Relaxed point defects in Cu2In2MgS5 (C2221)

Each is one defect in a periodic cell, named by the atoms that it adds and removes. Nearby atoms may have rearranged, and its site needn't be the most stable one. Unless it was free, the lattice is the bulk crystal's, which may come from another functional.

S in place of one Cu atom (Cu15In16Mg8S41, charge +1), relaxed in r2SCAN+rVV10:
80
Lattice="0 11.0832 0 0 5.5416 -11.0491 -13.8769 2.7708 5.5245" pbc="T T T"
S -2.743 6.94 -9.838
S -2.739 12.46 -9.84
In -1.421 5.489 -8.33
In -4.154 8.305 -8.326
In -1.321 11.142 -8.286
In -4.133 13.826 -8.312
S -8.371 9.64 -6.959
S -8.383 15.19 -6.966
S -5.52 6.855 -6.854
S -5.544 12.42 -6.855
S -2.921 9.885 -6.832
S -2.769 15.208 -6.762
S -1.849 7.694 -5.902
Cu -4.333 5.345 -5.608
In -12.513 8.32 -5.515
Mg -6.936 8.316 -5.528
In -9.772 11.086 -5.527
Cu -4.187 11.2 -5.48
Mg -6.998 13.833 -5.53
In -12.466 13.891 -5.522
Cu -1.379 13.857 -5.532
In -9.739 16.653 -5.504
S -2.937 6.683 -4.297
S -2.73 12.493 -4.278
S -5.499 9.782 -4.216
S -5.575 15.23 -4.167
S -13.872 17.831 -4.154
S -8.357 7.022 -4.058
S -13.865 12.347 -4.142
S -8.404 12.525 -4.063
S -11.123 9.689 -3.967
S -11.115 15.264 -3.972
Mg -6.938 5.559 -2.753
Cu -12.436 11.134 -2.793
Mg -6.95 11.09 -2.76
In -1.295 11.127 -2.765
Cu -9.747 13.872 -2.758
Cu -12.488 16.642 -2.756
In -1.277 5.496 -2.707
Cu -9.729 8.323 -2.746
In -4.099 8.403 -2.738
In -4.114 13.839 -2.738
S -8.369 4.097 -1.454
S -11.104 6.929 -1.537
S -13.714 9.744 -1.511
S -11.117 12.506 -1.509
S -8.37 9.638 -1.434
S -13.845 15.422 -1.358
S -5.457 6.88 -1.347
S -5.5 12.383 -1.307
S -2.749 4.18 -1.224
S -2.699 9.733 -1.228
Cu -1.38 2.807 0.022
In -9.725 5.548 0.005
Cu -4.142 5.556 -0.003
Mg -6.911 8.32 -0.014
Cu -1.374 8.306 -0.005
In -9.749 11.098 0.009
Cu -4.112 11.081 -0.009
Mg -6.948 13.846 -0.019
In -12.391 8.279 0.075
In -12.483 13.884 0.054
S -5.525 4.233 1.276
S -5.483 9.773 1.305
S -13.863 6.759 1.361
S -8.356 7.024 1.441
S -13.82 12.379 1.427
S -8.372 12.55 1.453
S -11.093 4.192 1.557
S -11.113 9.737 1.581
Mg -6.953 5.535 2.744
Mg -6.949 11.072 2.747
Cu -9.729 2.786 2.765
Cu -12.49 5.549 2.767
Cu -9.733 8.324 2.763
Cu -12.471 11.158 2.795
S -11.124 6.948 3.984
S -11.098 12.508 4.019
S -13.854 9.883 4.132
S -13.861 4.364 4.18

S in place of one Mg atom (Cu16In16Mg7S41, charge -2), loosely relaxed in r2SCAN+rVV10:
80
Lattice="0 11.0832 0 0 5.5416 -11.0491 -13.8769 2.7708 5.5245" pbc="T T T"
S -2.762 6.912 -9.847
S -2.748 12.444 -9.849
In -1.356 11.054 -8.351
In -4.129 13.876 -8.362
In -1.37 5.546 -8.328
In -4.203 8.198 -8.238
Mg -6.994 10.984 -8.231
Mg -6.927 16.649 -8.239
S -8.388 15.146 -6.977
S -0.011 7.077 -6.912
S -8.333 9.519 -6.926
S -5.523 12.449 -6.927
S -5.566 6.864 -6.793
S -2.704 9.663 -6.844
S -2.748 15.238 -6.803
Cu -3.86 11.332 -5.845
Cu -4.193 5.509 -5.617
In -9.669 10.974 -5.573
In -12.467 13.826 -5.565
Cu -1.284 13.947 -5.606
In -12.485 8.31 -5.548
Cu -1.422 8.277 -5.519
Mg -6.952 13.831 -5.515
In -9.717 16.662 -5.517
S -2.822 6.905 -4.318
S -2.622 12.608 -4.319
S -6.397 8.879 -4.156
S -0.046 9.521 -4.152
S -13.86 12.284 -4.197
S -5.515 15.289 -4.208
S -13.86 17.846 -4.156
S -8.362 12.477 -4.069
S -8.427 6.982 -4.043
S -11.138 9.687 -3.995
S -4.837 10.448 -4.049
S -11.116 15.203 -4.02
In -1.445 5.539 -2.772
Mg -6.975 5.569 -2.782
Cu -9.784 8.266 -2.751
In -4.282 8.262 -2.811
Mg -6.933 10.924 -2.806
In -1.475 11.025 -2.764
Cu -12.504 11.073 -2.776
Cu -9.744 13.814 -2.778
In -4.192 13.781 -2.759
Cu -12.482 16.591 -2.804
S -11.171 6.903 -1.524
S -11.147 12.459 -1.527
S -0.035 1.483 -1.412
S -0.028 7.044 -1.381
S -8.456 9.613 -1.387
S -8.394 15.151 -1.447
S -13.875 15.375 -1.427
S -5.589 12.389 -1.267
S -2.78 4.11 -1.241
S -5.522 6.773 -1.227
S -2.789 9.618 -1.209
Cu -1.384 2.741 -0.028
Mg -6.974 2.782 0.043
In -9.777 5.521 -0.003
Cu -4.128 5.47 0.034
In -12.498 8.328 0.001
Mg -6.98 8.278 -0.001
Cu -1.375 8.313 0.003
In -9.774 11.091 0.043
Cu -4.144 11.069 -0.035
In -12.539 13.84 0
S -5.551 9.774 1.281
S -5.505 4.192 1.352
S -13.865 6.806 1.398
S -11.164 4.137 1.526
S -8.389 6.946 1.465
S -8.41 12.539 1.481
S -11.151 9.69 1.568
Cu -9.756 2.833 2.801
Cu -12.528 5.516 2.771
Cu -9.758 8.279 2.767
Cu -12.552 11.073 2.771
S -11.116 6.867 3.988
S -11.15 12.447 3.966

S in place of one Mg atom (Cu16In16Mg7S41, charge -1, atomic moments summing to 0.8 μB), loosely relaxed in r2SCAN+rVV10:
80
Lattice="0 11.0832 0 0 5.5416 -11.0491 -13.8769 2.7708 5.5245" pbc="T T T"
S -2.768 6.91 -9.848
S -2.752 12.447 -9.848
In -1.35 11.056 -8.357
In -4.137 13.871 -8.359
In -1.375 5.544 -8.331
In -4.207 8.203 -8.249
Mg -6.999 10.977 -8.237
Mg -6.93 16.65 -8.231
S -8.393 15.15 -6.976
S -0.013 7.074 -6.917
S -8.336 9.507 -6.915
S -5.527 12.43 -6.909
S -5.563 6.871 -6.786
S -2.708 9.664 -6.835
S -2.751 15.232 -6.8
Cu -3.859 11.332 -5.813
Cu -4.19 5.516 -5.626
In -9.692 10.978 -5.577
In -12.46 13.836 -5.563
Cu -1.305 13.923 -5.594
In -12.488 8.304 -5.538
Cu -1.412 8.281 -5.52
Mg -6.958 13.84 -5.517
In -9.71 16.667 -5.508
S -2.804 6.893 -4.332
S -2.63 12.599 -4.289
S -6.367 8.927 -4.234
S -13.854 12.289 -4.194
S -5.514 15.294 -4.212
S -13.87 17.84 -4.157
S -8.412 6.992 -4.05
S -0.038 9.515 -4.149
S -8.381 12.487 -4.088
S -11.14 9.684 -3.991
S -4.834 10.444 -4.02
S -11.118 15.215 -4.015
In -1.432 5.534 -2.766
Mg -6.992 5.552 -2.785
In -4.246 8.225 -2.81
Cu -9.779 8.262 -2.757
Mg -6.965 10.96 -2.815
Cu -12.504 11.073 -2.776
Cu -9.75 13.819 -2.779
Cu -12.491 16.592 -2.797
In -1.445 11.016 -2.745
In -4.2 13.81 -2.741
S -11.169 6.9 -1.527
S -11.148 12.458 -1.532
S -0.031 1.491 -1.403
S -0.022 7.048 -1.386
S -8.444 9.606 -1.404
S -8.4 15.143 -1.446
S -13.873 15.369 -1.415
S -5.588 12.385 -1.276
S -2.775 4.12 -1.232
S -5.54 6.79 -1.248
S -2.795 9.616 -1.214
Cu -1.383 2.746 -0.015
Mg -6.973 2.778 0.04
In -9.776 5.521 -0.004
Cu -4.138 5.488 0.017
In -12.499 8.323 -0.006
Mg -6.986 8.283 0.013
Cu -1.376 8.307 -0.002
In -9.772 11.087 0.031
Cu -4.149 11.064 -0.035
In -12.529 13.832 0.004
S -5.505 4.199 1.343
S -5.55 9.775 1.292
S -13.874 6.792 1.391
S -11.156 4.134 1.538
S -8.393 6.942 1.469
S -8.405 12.532 1.478
S -11.147 9.685 1.558
Cu -9.749 2.819 2.799
Cu -12.525 5.519 2.765
Cu -9.757 8.285 2.77
Cu -12.534 11.073 2.768
S -11.125 6.872 3.978
S -11.149 12.444 3.976

S in place of one In atom (Cu16In15Mg8S41, charge +1), loosely relaxed in r2SCAN+rVV10:
80
Lattice="0 11.0832 0 0 5.5416 -11.0491 -13.8769 2.7708 5.5245" pbc="T T T"
S -2.755 6.935 -9.849
S -2.672 12.552 -9.831
S -0.015 9.538 -9.674
In -1.4 5.614 -8.273
In -4.117 8.322 -8.291
Mg -6.944 11.081 -8.274
In -1.373 11.09 -8.292
In -4.137 13.867 -8.303
S -8.388 9.591 -6.98
S -8.363 15.159 -6.973
S -0.016 7.087 -6.855
S -0.005 12.637 -6.909
S -5.496 6.861 -6.849
S -2.751 9.715 -6.757
S -5.493 12.401 -6.843
S -2.744 15.257 -6.776
In -9.837 10.993 -5.558
In -9.773 16.644 -5.575
Cu -4.139 5.538 -5.529
Mg -6.921 8.31 -5.514
Cu -1.414 8.33 -5.506
Cu -4.138 11.086 -5.517
In -12.496 13.836 -5.526
Mg -6.966 13.817 -5.518
Cu -1.411 13.868 -5.541
S -12.478 8.227 -5.215
S -2.753 6.917 -4.293
S -2.742 12.46 -4.308
S -0.025 3.992 -4.152
S -0.012 9.556 -4.156
S -5.486 9.764 -4.195
S -5.505 15.286 -4.23
S -8.394 7.001 -4.089
S -8.443 12.458 -4.11
S -13.692 17.937 -4.113
S -11.103 15.22 -4.012
S -11.257 9.6 -3.9
Mg -6.922 5.555 -2.789
Cu -9.776 8.301 -2.759
Mg -6.948 11.079 -2.77
Cu -9.727 13.837 -2.774
In -4.102 13.852 -2.774
Cu -12.464 16.57 -2.754
In -1.386 5.536 -2.747
In -4.08 8.334 -2.74
Cu -12.536 11.067 -2.742
In -1.313 11.147 -2.734
S -11.133 12.46 -1.561
S -8.354 4.079 -1.482
S -11.13 6.905 -1.515
S -8.401 9.625 -1.463
S -0.008 1.659 -1.425
S -5.491 6.874 -1.321
S -5.503 12.402 -1.33
S -2.782 4.186 -1.21
S -2.701 9.733 -1.212
Cu -1.379 2.755 -0.063
Mg -6.908 2.794 -0.011
In -9.72 5.519 -0.009
Cu -4.103 5.614 0.027
In -12.501 8.29 0.018
Mg -6.941 8.314 -0.012
Cu -1.256 8.414 0.016
In -9.766 11.084 -0.003
Cu -4.14 11.088 -0.021
In -12.501 13.851 -0.013
S -5.479 4.259 1.314
S -5.51 9.78 1.295
S -8.367 6.99 1.442
S -8.368 12.545 1.421
S -11.11 4.146 1.51
S -11.111 9.668 1.536
Cu -12.526 5.518 2.715
Cu -12.492 11.072 2.718
Cu -9.779 2.689 2.783
Cu -9.732 8.295 2.773
Mg -6.946 11.084 2.762
S -11.128 12.389 3.884
S -11.135 6.913 3.973
S -13.86 9.846 4.14

Cu in place of one S atom (Cu17In16Mg8S39, charge +1), relaxed in r2SCAN+rVV10:
80
Lattice="0 11.0832 0 0 5.5416 -11.0491 -13.8769 2.7708 5.5245" pbc="T T T"
S -2.747 6.962 -9.774
S -2.697 12.428 -9.83
S -0.004 15.073 -9.675
In -1.195 10.947 -8.453
In -1.367 5.511 -8.285
In -4.063 13.812 -8.296
Mg -6.908 16.633 -8.283
In -4.133 8.386 -8.24
S -8.382 9.654 -6.977
S -8.372 15.189 -6.98
S -0.051 7.123 -6.89
S -0.023 12.593 -6.944
S -5.495 6.888 -6.831
S -2.699 9.772 -6.783
S -5.5 12.412 -6.85
S -2.752 15.252 -6.746
In -9.738 11.156 -5.568
Cu -1.373 13.842 -5.553
Cu -4.134 5.559 -5.527
In -12.505 8.28 -5.532
Mg -6.959 8.324 -5.519
Cu -1.425 8.379 -5.498
Cu -4.132 11.101 -5.538
Mg -6.927 13.88 -5.537
In -9.8 16.592 -5.529
In -12.668 13.73 -5.367
S -2.745 6.938 -4.299
S -2.745 12.484 -4.307
S -0.002 3.998 -4.178
S -5.482 9.771 -4.225
S -5.512 15.346 -4.215
S -8.427 7.009 -4.09
S 0 9.554 -4.113
Cu -13.855 11.769 -4.149
S -8.359 12.561 -4.078
S -11.137 9.738 -4.036
S -11.169 15.212 -3.992
Mg -6.959 5.583 -2.768
In -1.343 5.564 -2.783
In -4.1 8.332 -2.754
Cu -9.766 8.354 -2.767
Mg -6.925 11.091 -2.775
In -1.384 11.106 -2.76
Cu -9.728 13.897 -2.794
In -4.146 13.869 -2.793
Cu -12.51 16.609 -2.758
Cu -12.259 10.867 -2.479
S -11.148 6.949 -1.562
S -8.371 9.644 -1.452
S -11.091 12.521 -1.515
S -8.376 4.114 -1.45
S -2.777 4.202 -1.251
S -5.504 6.887 -1.318
S -5.494 12.413 -1.317
S -2.73 9.721 -1.209
Cu -1.611 2.556 -0.267
Mg -6.935 2.791 -0.008
In -9.764 5.572 -0.015
Cu -4.149 5.588 0.015
In -12.489 8.325 -0.001
Mg -6.927 8.338 0.016
Cu -1.371 8.285 -0.019
In -9.728 11.095 0.022
Cu -4.123 11.107 0.003
In -12.527 13.884 0.015
S -5.505 4.247 1.309
S -5.455 9.766 1.33
S -11.118 4.17 1.53
S -8.4 7.027 1.454
S -11.138 9.72 1.533
S -8.353 12.551 1.458
Cu -12.446 5.596 2.723
Mg -6.95 5.565 2.749
Cu -9.734 2.785 2.754
Cu -9.772 8.333 2.78
Cu -12.503 11.088 2.783
S -11.176 6.989 4.018
S -11.121 12.487 3.975
S -13.823 4.363 4.136
S -13.846 9.821 4.164

Cu in place of one S atom (Cu17In16Mg8S39, charge -1), loosely relaxed in r2SCAN+rVV10:
80
Lattice="0 11.0832 0 0 5.5416 -11.0491 -13.8769 2.7708 5.5245" pbc="T T T"
S -2.775 6.946 -9.776
S -2.646 12.403 -9.749
S -0.005 15.091 -9.675
In -1.363 5.535 -8.282
In -1.24 10.677 -8.281
In -4.029 13.794 -8.301
In -4.101 8.383 -8.196
S -8.349 9.639 -6.98
S -8.352 15.231 -6.981
S -0.034 7.099 -6.858
S -0.075 12.613 -6.947
S -5.515 6.87 -6.828
S -5.528 12.449 -6.841
S -2.76 15.269 -6.741
S -2.911 9.741 -6.553
In -9.767 11.157 -5.617
In -12.597 13.515 -5.552
Cu -4.14 5.563 -5.514
In -12.507 8.304 -5.528
Mg -6.954 8.314 -5.51
Cu -1.419 8.364 -5.498
Mg -6.949 13.899 -5.531
Cu -1.389 13.855 -5.544
In -9.823 16.597 -5.517
Cu -4.259 11.171 -5.415
S -2.742 6.915 -4.278
S -2.772 12.507 -4.275
Cu -13.845 11.852 -4.186
S -5.519 15.342 -4.197
S -0.021 3.996 -4.134
S -8.418 7.008 -4.081
S -5.564 9.761 -4.14
S -8.385 12.564 -4.099
S -11.212 15.212 -4.071
S -11.126 9.747 -4.033
Cu -9.768 13.943 -2.851
Mg -6.957 5.589 -2.757
Cu -9.779 8.345 -2.767
In -4.086 8.333 -2.758
In -1.371 11.097 -2.777
Cu -12.519 16.581 -2.763
In -1.317 5.596 -2.721
Mg -6.978 11.129 -2.748
In -4.131 13.896 -2.749
Cu -12.289 10.893 -2.492
S -11.162 6.936 -1.559
S -8.377 4.1 -1.468
S -11.1 12.541 -1.549
S -8.392 9.652 -1.446
S -5.472 6.869 -1.319
S -5.507 12.42 -1.304
S -2.775 4.217 -1.212
S -2.722 9.714 -1.207
Cu -1.611 2.556 -0.26
Mg -6.932 2.81 0.002
In -9.765 5.565 -0.027
In -12.505 8.301 0.029
Cu -1.374 8.257 -0.01
Mg -6.883 8.357 -0.036
In -9.765 11.126 -0.004
Cu -4.129 11.093 0.002
In -12.556 13.923 -0.045
Cu -4.116 5.615 0.079
S -5.489 4.234 1.328
S -5.454 9.755 1.334
S -8.306 7.002 1.362
S -13.861 12.336 1.375
S -8.354 12.553 1.441
S -11.117 4.155 1.499
S -11.118 9.731 1.517
Cu -9.613 8.406 2.642
Cu -9.729 2.802 2.743
Cu -12.439 5.592 2.741
Mg -6.904 11.098 2.745
Mg -6.929 5.566 2.753
Cu -12.489 11.104 2.765
S -10.946 6.965 3.78
S -11.115 12.511 3.97
S -13.833 4.352 4.118
S -13.81 9.861 4.154

Cu in place of one S atom (Cu17In16Mg8S39, charge -3), loosely relaxed in r2SCAN+rVV10:
80
Lattice="0 11.0832 0 0 5.5416 -11.0491 -13.8769 2.7708 5.5245" pbc="T T T"
S -2.909 12.685 -9.87
S -2.663 6.817 -9.678
Cu -0.288 9.073 -9.357
In -1.548 11.006 -8.533
Mg -6.968 16.677 -8.261
In -3.969 8.338 -8.223
In -4.133 14.004 -8.249
In -0.973 5.614 -7.924
S -0.061 7.934 -7.45
S -8.318 9.603 -7.044
S -0.112 12.603 -6.959
S -8.42 15.182 -7.029
S -5.564 12.498 -6.851
S -5.478 6.872 -6.843
S -2.747 15.295 -6.702
S -2.97 9.87 -6.601
Cu -1.388 8.519 -5.625
In -9.7 11.108 -5.63
Cu -4.079 5.624 -5.473
In -12.491 8.272 -5.474
Mg -6.934 8.294 -5.548
Cu -1.398 13.849 -5.508
Mg -6.977 13.929 -5.535
In -9.881 16.534 -5.54
Cu -4.336 11.199 -5.391
In -12.598 13.268 -5.168
S -2.605 6.968 -4.31
S -2.807 12.479 -4.259
S -8.366 6.908 -4.174
S -5.495 15.349 -4.221
S -10.9 9.586 -4.07
S -5.591 9.739 -4.137
S -8.335 12.544 -4.097
S -13.865 17.846 -4.116
S -0.039 3.845 -3.988
S -11.172 15.157 -4.009
Cu -11.98 11.223 -3
Mg -6.931 5.572 -2.777
In -4.021 8.34 -2.806
In -1.33 11.136 -2.766
Cu -9.637 13.979 -2.81
In -1.245 5.549 -2.696
Cu -9.631 8.191 -2.728
Mg -6.968 11.109 -2.713
In -4.127 13.907 -2.745
Cu -12.493 16.565 -2.733
S -11.055 6.846 -1.557
S -10.962 12.587 -1.523
S -8.27 4.104 -1.413
S -5.483 6.908 -1.382
S -8.38 9.628 -1.424
S -5.477 12.402 -1.299
S -2.803 4.224 -1.193
S -2.705 9.736 -1.234
In -12.898 8.193 -0.289
Cu -1.671 2.544 -0.202
In -12.583 13.868 -0.104
Mg -6.914 2.738 0.045
In -9.755 5.527 0.007
Mg -6.9 8.329 -0.017
Cu -1.314 8.3 -0.033
In -9.864 11.002 0.035
Cu -4.062 11.12 0.046
Cu -4.189 5.616 0.053
S -5.458 4.18 1.337
S -5.557 9.854 1.305
S -8.32 6.987 1.417
S -11.315 9.572 1.382
S -13.847 12.329 1.417
S -8.415 12.505 1.429
S -11.139 4.103 1.493
Cu -9.79 8.365 2.6
Mg -6.88 5.547 2.736
Cu -9.773 2.746 2.757
Cu -12.387 5.523 2.816
Cu -12.541 10.934 2.795
S -11.017 6.953 3.92
S -11.17 12.441 3.958
S -13.835 4.331 4.213
S -13.766 9.702 4.318

Cu in place of one S atom (Cu17In16Mg8S39, charge -2, atomic moments summing to 0.7 μB), loosely relaxed in r2SCAN+rVV10:
80
Lattice="0 11.0832 0 0 5.5416 -11.0491 -13.8769 2.7708 5.5245" pbc="T T T"
S -2.808 12.57 -9.822
S -2.663 6.835 -9.703
Cu -0.184 9.112 -9.403
In -1.383 11.048 -8.352
In -4.01 8.328 -8.257
Mg -6.885 11.087 -8.301
In -4.08 13.956 -8.268
Mg -6.939 16.642 -8.266
In -0.973 5.608 -7.944
S -0.239 8 -7.485
S -8.336 9.627 -7.012
S -8.42 15.174 -7.027
S -5.556 12.51 -6.861
S -0.041 12.658 -6.88
S -5.483 6.876 -6.848
S -2.97 9.89 -6.662
S -2.729 15.297 -6.716
Cu -1.454 8.552 -5.57
In -9.725 11.132 -5.606
Cu -4.098 5.602 -5.502
In -12.5 8.26 -5.5
Mg -6.951 8.288 -5.543
Mg -6.971 13.93 -5.533
Cu -1.404 13.88 -5.472
In -9.884 16.515 -5.536
Cu -4.336 11.207 -5.424
In -12.76 13.448 -5.346
S -2.65 6.978 -4.332
S -2.8 12.48 -4.268
S -8.385 6.903 -4.163
S -5.577 9.742 -4.16
S -5.491 15.35 -4.213
S -10.951 9.604 -4.06
S -8.34 12.545 -4.093
S -13.867 17.843 -4.124
S -0.004 3.902 -4.024
S -11.212 15.114 -4.037
Mg -6.94 5.563 -2.766
In -1.284 5.562 -2.755
In -4.055 8.333 -2.794
In -1.356 11.113 -2.772
Cu -9.676 13.944 -2.823
Cu -12.472 16.569 -2.768
Cu -9.648 8.216 -2.742
Cu -12.021 10.951 -2.682
Mg -6.959 11.102 -2.725
In -4.127 13.898 -2.744
S -11.047 6.84 -1.567
S -10.985 12.559 -1.506
S -8.303 4.084 -1.43
S -5.473 6.883 -1.355
S -8.364 9.618 -1.427
S -5.479 12.4 -1.303
S -2.767 4.214 -1.207
S -2.726 9.724 -1.23
In -12.847 8.218 -0.316
Cu -1.629 2.529 -0.219
In -9.74 5.533 0.004
Mg -6.895 8.318 -0.003
Cu -1.354 8.309 -0.013
In -9.82 10.998 0.047
Cu -4.066 11.136 0.045
Mg -6.924 13.823 0.03
In -12.527 13.877 -0.038
Cu -4.151 5.6 0.054
S -5.474 4.19 1.32
S -5.51 9.817 1.307
S -8.329 6.988 1.433
S -11.293 9.567 1.374
S -13.852 12.33 1.408
S -8.39 12.494 1.44
S -11.1 4.121 1.527
Cu -9.797 8.344 2.627
Cu -12.499 10.974 2.747
Cu -9.736 2.741 2.769
Cu -12.397 5.537 2.8
S -11.071 6.973 3.958
S -11.148 12.441 3.957
S -13.828 4.314 4.167
S -13.818 9.788 4.224

Cu in place of one Mg atom (Cu17In16Mg7S40, charge -1), relaxed in r2SCAN+rVV10:
80
Lattice="0 11.0832 0 0 5.5416 -11.0491 -13.8769 2.7708 5.5245" pbc="T T T"
S -2.762 6.934 -9.814
S -2.753 12.471 -9.826
S 0 15.086 -9.672
In -1.38 5.543 -8.294
In -1.383 11.075 -8.288
In -4.13 13.855 -8.285
In -4.166 8.277 -8.231
Mg -6.948 11.023 -8.249
Mg -6.93 16.675 -8.238
S -8.38 15.182 -6.971
S 0 7.083 -6.907
S -8.309 9.547 -6.915
S -0.003 12.623 -6.907
S -5.569 6.919 -6.761
S -5.505 12.395 -6.839
S -2.757 15.248 -6.751
S -2.755 9.703 -6.747
Cu -4.168 5.565 -5.554
In -9.709 11.024 -5.561
In -12.487 8.312 -5.527
Cu -6.937 8.313 -5.533
Cu -1.385 8.314 -5.524
Cu -4.165 11.057 -5.491
In -12.469 13.857 -5.526
Mg -6.946 13.854 -5.529
Cu -1.387 13.855 -5.525
In -9.708 16.684 -5.494
S -2.755 6.918 -4.306
S -5.569 9.704 -4.293
S -2.756 12.457 -4.303
S -13.871 12.321 -4.151
S -5.504 15.309 -4.215
S -0.002 4.002 -4.144
S -8.308 7.08 -4.141
S -8.382 12.528 -4.084
S -11.127 9.699 -3.988
S -11.114 15.255 -3.993
In -1.384 5.549 -2.765
Mg -6.947 5.604 -2.807
Cu -9.727 8.283 -2.805
In -4.166 8.345 -2.823
Mg -6.932 11.034 -2.819
Cu -12.5 11.087 -2.765
In -1.381 11.079 -2.757
In -4.129 13.849 -2.767
Cu -9.738 13.862 -2.765
Cu -12.5 16.625 -2.763
S -8.356 4.111 -1.468
S -11.117 6.928 -1.545
S -11.122 12.474 -1.539
S -0.001 1.54 -1.38
S -8.378 9.617 -1.449
S -5.495 6.869 -1.317
S -5.516 12.376 -1.337
S -2.753 4.152 -1.228
S -2.764 9.69 -1.238
Cu -1.382 2.77 0.006
In -9.746 5.543 -0.002
Cu -4.138 5.54 -0.001
In -12.496 8.308 -0.007
Mg -6.933 8.312 0.009
Cu -1.383 8.317 -0.006
In -9.743 11.085 -0.001
Cu -4.136 11.083 -0.001
In -12.496 13.857 0.001
Mg -6.932 13.854 -0.016
S -5.496 4.211 1.314
S -5.515 9.786 1.332
S -13.875 12.314 1.382
S -8.376 12.552 1.446
S -11.119 4.156 1.538
S -8.358 6.977 1.465
S -11.123 9.693 1.533
Cu -9.729 2.805 2.801
Cu -12.5 5.542 2.761
Cu -9.739 8.308 2.765
Cu -12.499 11.079 2.763
S -11.116 6.914 3.989
S -11.126 12.467 3.983
S -13.874 9.848 4.147

Cu in place of one In atom (Cu17In15Mg8S40, charge -2), loosely relaxed in r2SCAN+rVV10:
80
Lattice="0 11.0832 0 0 5.5416 -11.0491 -13.8769 2.7708 5.5245" pbc="T T T"
S -2.733 6.921 -9.833
S -2.744 12.473 -9.835
In -1.258 5.48 -8.391
In -4.082 8.289 -8.293
Mg -6.946 11.084 -8.273
In -1.348 11.094 -8.298
In -4.087 13.867 -8.283
S -8.379 9.639 -6.97
S -0.014 7.085 -6.915
S -8.39 15.203 -6.95
S -5.508 6.862 -6.843
S -2.75 9.715 -6.756
S -5.498 12.416 -6.84
S -2.72 15.268 -6.775
In -9.866 16.723 -5.58
Cu -4.132 5.53 -5.54
Cu -12.492 8.308 -5.529
Mg -6.961 8.313 -5.527
Cu -1.383 8.314 -5.524
In -9.868 10.986 -5.468
Cu -4.133 11.091 -5.514
In -12.484 13.856 -5.526
Mg -6.971 13.853 -5.528
Cu -1.381 13.855 -5.524
S -2.749 6.908 -4.3
S -2.719 12.436 -4.281
S -13.756 17.935 -4.266
S -5.506 9.759 -4.208
S -5.497 15.287 -4.215
S -8.376 6.988 -4.08
S -0.01 9.539 -4.137
S -11.24 9.578 -4.069
S -13.874 12.313 -4.148
S -8.389 12.506 -4.102
S -11.113 15.241 -3.987
Mg -6.944 5.536 -2.783
In -1.349 5.53 -2.755
Cu -9.792 8.347 -2.814
In -4.082 8.328 -2.761
Cu -12.473 11.024 -2.817
Mg -6.958 11.083 -2.77
Cu -9.738 13.84 -2.77
In -4.085 13.836 -2.772
Cu -12.532 16.663 -2.821
In -1.255 11.143 -2.663
S -11.126 6.93 -1.551
S -11.144 12.462 -1.553
S -8.368 4.09 -1.444
S -8.385 9.627 -1.448
S -13.863 15.412 -1.389
S -5.502 6.862 -1.332
S -5.507 12.4 -1.323
S -2.745 4.149 -1.221
S -2.731 9.701 -1.225
Cu -1.321 2.733 -0.038
Mg -6.938 2.769 0.004
In -9.787 5.542 0
Cu -4.134 5.541 -0.004
In -12.508 8.317 -0.016
Mg -6.938 8.315 -0.01
Cu -1.322 8.35 0.045
In -9.782 11.084 -0.001
Cu -4.125 11.08 -0.006
In -12.509 13.848 0.008
S -5.499 4.219 1.328
S -5.507 9.767 1.319
S -13.861 6.756 1.387
S -8.368 6.996 1.443
S -8.386 12.542 1.445
S -11.129 4.149 1.546
S -11.141 9.698 1.545
Cu -9.79 2.743 2.817
Cu -12.531 5.488 2.812
Cu -9.741 8.324 2.773
Cu -12.467 11.133 2.811
Mg -6.96 11.084 2.765
S -11.117 6.922 3.986
S -13.875 9.855 4.142
S -11.238 12.583 4.062
S -13.76 4.231 4.263

Cu in place of one In atom (Cu17In15Mg8S40, charge -1, atomic moments summing to 0.9 μB), relaxed in r2SCAN+rVV10:
80
Lattice="0 11.0832 0 0 5.5416 -11.0491 -13.8769 2.7708 5.5245" pbc="T T T"
S -2.735 6.922 -9.835
S -2.74 12.473 -9.834
In -1.288 5.482 -8.38
In -4.09 8.293 -8.292
Mg -6.943 11.087 -8.275
In -1.356 11.087 -8.3
In -4.095 13.864 -8.284
S -8.379 9.628 -6.98
S -0.011 7.077 -6.915
S -8.403 15.212 -6.947
S -5.504 6.86 -6.843
S -2.748 9.712 -6.754
S -5.501 12.417 -6.838
S -2.721 15.26 -6.772
In -9.85 16.72 -5.557
Cu -4.131 5.528 -5.54
Cu -12.507 8.313 -5.525
Mg -6.95 8.312 -5.528
Cu -1.377 8.313 -5.526
In -9.851 10.988 -5.49
Cu -4.132 11.094 -5.516
In -12.478 13.854 -5.527
Mg -6.977 13.853 -5.528
Cu -1.374 13.853 -5.527
S -2.747 6.91 -4.303
S -2.721 12.444 -4.285
S -13.763 17.936 -4.25
S -5.502 9.761 -4.209
S -13.865 12.302 -4.153
S -5.499 15.287 -4.217
S -8.377 6.998 -4.073
S -0.009 9.545 -4.137
S -11.228 9.56 -4.079
S -8.402 12.498 -4.105
S -11.117 15.243 -3.984
Mg -6.943 5.534 -2.78
In -1.355 5.538 -2.754
In -4.089 8.324 -2.762
Cu -9.785 8.354 -2.804
Cu -12.463 11.009 -2.818
Mg -6.957 11.083 -2.772
Cu -9.736 13.843 -2.772
In -4.095 13.838 -2.771
Cu -12.521 16.675 -2.816
In -1.287 11.139 -2.675
S -11.139 12.448 -1.57
S -11.133 6.941 -1.537
S -8.374 4.086 -1.445
S -8.389 9.625 -1.447
S -13.862 15.41 -1.399
S -5.499 6.857 -1.331
S -5.51 12.399 -1.322
S -2.737 4.148 -1.224
S -2.734 9.699 -1.222
Cu -1.322 2.728 -0.044
Mg -6.935 2.773 0.005
In -9.78 5.543 -0.001
Cu -4.129 5.539 -0.006
In -12.512 8.321 0.007
Mg -6.935 8.308 -0.009
Cu -1.322 8.352 0.045
In -9.776 11.084 -0.001
Cu -4.128 11.082 -0.005
In -12.511 13.844 -0.011
S -5.496 4.223 1.326
S -5.509 9.766 1.317
S -13.865 6.755 1.394
S -8.374 6.998 1.445
S -8.392 12.544 1.447
S -11.133 4.142 1.532
S -11.137 9.715 1.565
Cu -9.788 2.734 2.808
Cu -12.523 5.484 2.81
Cu -9.737 8.324 2.774
Mg -6.957 11.083 2.766
Cu -12.458 11.155 2.814
S -11.119 6.919 3.98
S -13.864 9.864 4.147
S -11.23 12.604 4.079
S -13.766 4.228 4.245
